Relaxed structures: P-6m2 TaN(10-10) on P3121 Te(10-10)

6 cells of TaN(10-10) on 2 of Te(10-10), with [1-210] along [0001]; the film is strained by +3.4% and +1.5% in the plane and −0.7% along its normal. The learned potential PET-MAD placed the film on the substrate, for up to three pairs of terminations. DFT then relaxed up to 6 Å on each side of the interface, with the rest of the substrate held and the rest of the film rigid, and the same atoms of each slab alone.

The interface (30 N, 30 Ta and 36 Te atoms), relaxed in r2SCAN+rVV10:
96
Lattice="0 5.9503 0 -8.9331 0 0 0 0 48" pbc="T T F"
Te -6.184 5.838 6.695
Te -1.718 5.838 6.695
Te -7.864 1.902 7.608
Te -3.398 1.902 7.608
Te -6.116 3.876 8.72
Te -1.65 3.876 8.72
Te -8.361 5.936 10.616
Te -3.894 5.936 10.616
Te -5.651 1.983 11.629
Te -1.185 1.983 11.629
Te -8.341 3.967 12.655
Te -3.874 3.967 12.655
Te -6.107 0 14.471
Te -1.641 0 14.471
Te -7.885 1.983 15.497
Te -3.418 1.983 15.497
Te -6.107 3.967 16.523
Te -1.641 3.967 16.523
Te -8.341 0 18.339
Te -3.874 0 18.339
Te -5.651 1.983 19.365
Te -1.185 1.983 19.365
Te -8.341 3.967 20.391
Te -3.874 3.967 20.391
Te -6.107 0 22.207
Te -1.641 0 22.207
Te -7.885 1.983 23.233
Te -3.418 1.983 23.233
Te -6.116 3.959 24.256
Te -1.64 3.98 24.275
Te -3.918 0.083 26.066
Te -8.322 0.022 26.177
Te -1.15 1.933 27.207
Te -5.653 2.017 27.189
Te -3.757 3.984 28.004
Te -8.491 4.015 28.32
N -8.284 2.856 30.632
N -2.33 2.857 30.64
N -8.256 5.86 30.638
N -2.328 5.857 30.628
N -5.316 2.861 30.659
N -5.317 5.855 30.651
Ta -6.778 1.377 31.222
Ta -3.817 1.378 31.233
Ta -0.848 1.371 31.211
Ta -6.767 4.371 31.241
Ta -3.819 4.357 31.175
Ta -0.857 4.361 31.203
N -8.287 1.386 32.967
N -5.297 1.383 32.977
N -2.331 1.382 32.97
N -8.282 4.358 32.965
N -5.31 4.36 32.97
N -2.323 4.36 32.957
Ta -6.794 2.872 33.791
Ta -3.815 2.873 33.788
Ta -0.838 2.873 33.783
Ta -6.794 5.848 33.792
Ta -3.815 5.846 33.789
Ta -0.838 5.847 33.784
N -8.282 2.872 35.468
N -5.305 2.872 35.468
N -2.327 2.872 35.468
N -8.282 5.847 35.468
N -5.305 5.847 35.468
N -2.327 5.847 35.468
Ta -6.793 1.384 36.307
Ta -3.816 1.384 36.307
Ta -0.838 1.384 36.307
Ta -6.793 4.36 36.307
Ta -3.816 4.36 36.307
Ta -0.838 4.36 36.307
N -8.287 1.383 37.976
N -5.309 1.383 37.976
N -2.331 1.383 37.976
N -8.287 4.358 37.976
N -5.309 4.358 37.976
N -2.331 4.358 37.976
Ta -6.79 2.873 38.825
Ta -3.812 2.873 38.825
Ta -0.834 2.873 38.825
Ta -6.79 5.849 38.825
Ta -3.812 5.849 38.825
Ta -0.834 5.849 38.825
N -8.283 2.873 40.51
N -5.305 2.873 40.51
N -2.327 2.873 40.51
N -8.283 5.849 40.51
N -5.305 5.849 40.51
N -2.327 5.849 40.51
Ta -6.793 1.386 41.279
Ta -3.815 1.386 41.279
Ta -0.837 1.386 41.279
Ta -6.793 4.361 41.279
Ta -3.815 4.361 41.279
Ta -0.837 4.361 41.279

The strained slab of P-6m2 TaN(10-10) alone (30 N and 30 Ta atoms), relaxed in r2SCAN+rVV10:
60
Lattice="0 5.9503 0 -8.9331 0 0 0 0 24" pbc="T T F"
N -8.268 2.886 6.691
N -5.29 2.886 6.691
N -2.312 2.886 6.69
N -8.268 5.861 6.691
N -5.29 5.861 6.691
N -2.312 5.861 6.692
Ta -6.778 1.399 7.27
Ta -3.8 1.398 7.27
Ta -0.822 1.398 7.27
Ta -6.778 4.374 7.27
Ta -3.8 4.373 7.27
Ta -0.823 4.373 7.27
N -8.268 1.399 9.027
N -5.29 1.399 9.026
N -2.313 1.399 9.026
N -8.268 4.374 9.026
N -5.29 4.374 9.026
N -2.312 4.374 9.026
Ta -6.779 2.886 9.848
Ta -3.802 2.886 9.848
Ta -0.824 2.886 9.848
Ta -6.779 5.862 9.848
Ta -3.802 5.862 9.848
Ta -0.824 5.862 9.848
N -8.269 2.887 11.527
N -5.291 2.887 11.527
N -2.313 2.887 11.527
N -8.269 5.862 11.527
N -5.291 5.862 11.527
N -2.313 5.862 11.527
Ta -6.78 1.399 12.367
Ta -3.802 1.399 12.367
Ta -0.825 1.399 12.367
Ta -6.78 4.375 12.367
Ta -3.802 4.375 12.367
Ta -0.825 4.375 12.367
N -8.273 1.398 14.036
N -5.295 1.398 14.036
N -2.318 1.398 14.036
N -8.273 4.373 14.036
N -5.295 4.373 14.036
N -2.318 4.373 14.036
Ta -6.776 2.888 14.884
Ta -3.799 2.888 14.884
Ta -0.821 2.888 14.884
Ta -6.776 5.864 14.884
Ta -3.799 5.864 14.884
Ta -0.821 5.864 14.884
N -8.269 2.888 16.569
N -5.291 2.888 16.569
N -2.314 2.888 16.569
N -8.269 5.863 16.569
N -5.291 5.863 16.569
N -2.314 5.863 16.569
Ta -6.779 1.401 17.338
Ta -3.802 1.401 17.338
Ta -0.824 1.401 17.338
Ta -6.779 4.376 17.338
Ta -3.802 4.376 17.338
Ta -0.824 4.376 17.338
